Relaxed surfaces of K2Hf3Se6 (P-31m)

Miller indices refer to the conventional cell with roughly a = 6.6 Å, c = 8.0 Å. A slab's termination, or an adsorbate's site, needn't be the most stable one. Unless it was free, the lattice is the bulk crystal's, which may come from another functional.

A (2-1-11) slab (12 Hf, 8 K and 24 Se atoms), relaxed in r2SCAN:
44
Lattice="10.3898 0 0 4.1795 9.5121 0 0 0 27.7097" pbc="T T F"
K 9.659 6.31 7.979
Se 0.335 0.22 8.715
Se 8.658 3.362 8.654
Se 6.561 6.577 8.657
Hf 8.364 0.919 9.656
Se 5.78 1.535 9.698
Hf 6.335 4.137 9.66
Se 3.731 4.676 9.698
Hf 4.205 7.29 9.656
Se 11.99 7.828 9.715
K 11.449 3.041 10.431
K 7.384 9.262 10.442
Se 8.879 1.241 12.097
Se 6.806 4.444 12.11
Se 4.708 7.63 12.098
Hf 6.18 1.779 12.484
Hf 4.115 4.942 12.484
Hf 12.427 8.115 12.5
Se 3.573 2.334 12.67
Se 11.907 5.511 12.674
Se 9.835 8.684 12.675
K 9.413 3.801 13.854
K 7.266 7.088 13.856
Se 6.844 2.205 15.035
Se 4.771 5.378 15.035
Se 13.105 8.555 15.04
Hf 4.252 2.775 15.21
Hf 12.564 5.947 15.225
Hf 10.499 9.11 15.226
Se 3.62 0.136 15.612
Se 1.581 3.259 15.611
Se 9.873 6.446 15.6
K 9.295 1.627 17.268
K 5.23 7.848 17.279
Se 4.689 3.061 17.995
Se 12.948 6.213 18.012
Hf 10.343 6.753 18.05
Se 10.899 9.354 18.012
Hf 4.135 0.459 18.054
Hf 2.083 3.599 18.053
Se 1.774 1.157 18.995
Se 10.117 4.312 19.053
Se 8.02 7.527 19.056
K 7.019 4.579 19.731

A (0001) slab (6 Hf, 4 K and 12 Se atoms), relaxed in r2SCAN:
22
Lattice="6.5587 0 0 -3.2793 5.68 0 0 0 31.6761" pbc="T T F"
K 3.279 1.893 7.964
Se 1.077 1.891 10.227
Se -2.18 3.801 10.227
Se 1.103 5.667 10.227
Hf 0 0 11.803
Hf 3.279 1.893 11.808
Hf 0 3.787 11.791
Se -1.088 1.888 13.389
Se 2.188 3.793 13.389
Se -1.1 5.678 13.389
K 3.279 1.893 15.836
K 0 3.787 15.84
Se 4.379 0.002 18.287
Se 1.091 1.886 18.287
Se 4.368 3.792 18.287
Hf 0 0 19.873
Hf 3.279 1.893 19.885
Hf 0 3.787 19.868
Se 2.177 0.013 21.449
Se 5.459 1.879 21.449
Se 2.202 3.788 21.449
K 0 3.787 23.712

A (11-20) slab (12 Hf, 8 K and 24 Se atoms), relaxed in r2SCAN:
44
Lattice="8.058 0 0 0 11.3599 0 0 0 27.604" pbc="T T F"
Se 1.193 3.77 7.662
Se 1.193 7.59 7.662
Se 1.434 0 7.793
K 3.985 2.185 8.343
K 3.985 9.175 8.343
Hf 0.206 1.884 9.178
Hf 0.21 5.68 9.155
Hf 0.206 9.476 9.178
Se 6.481 0 9.857
Se 6.517 3.794 9.942
Se 6.517 7.566 9.942
Se 1.66 1.874 11.232
Se 1.649 5.68 11.223
Se 1.66 9.486 11.232
K 4.076 3.758 12.1
K 4.076 7.602 12.1
Hf 8.026 0 12.299
Hf 8.042 3.769 12.34
Hf 8.042 7.591 12.34
Se 6.382 1.872 13.216
Se 6.415 5.68 13.25
Se 6.382 9.488 13.216
Se 1.643 0 14.354
Se 1.676 3.808 14.388
Se 1.676 7.552 14.388
Hf 0.016 1.911 15.264
Hf 0.032 5.68 15.305
Hf 0.016 9.449 15.264
K 3.982 1.922 15.504
K 3.982 9.438 15.504
Se 6.409 0 16.381
Se 6.398 3.806 16.372
Se 6.398 7.554 16.372
Se 1.541 1.886 17.662
Se 1.577 5.68 17.747
Se 1.541 9.474 17.662
Hf 7.848 0 18.449
Hf 7.852 3.796 18.426
Hf 7.852 7.564 18.426
K 4.073 3.495 19.261
K 4.073 7.865 19.261
Se 6.624 5.68 19.811
Se 6.865 1.91 19.942
Se 6.865 9.45 19.942
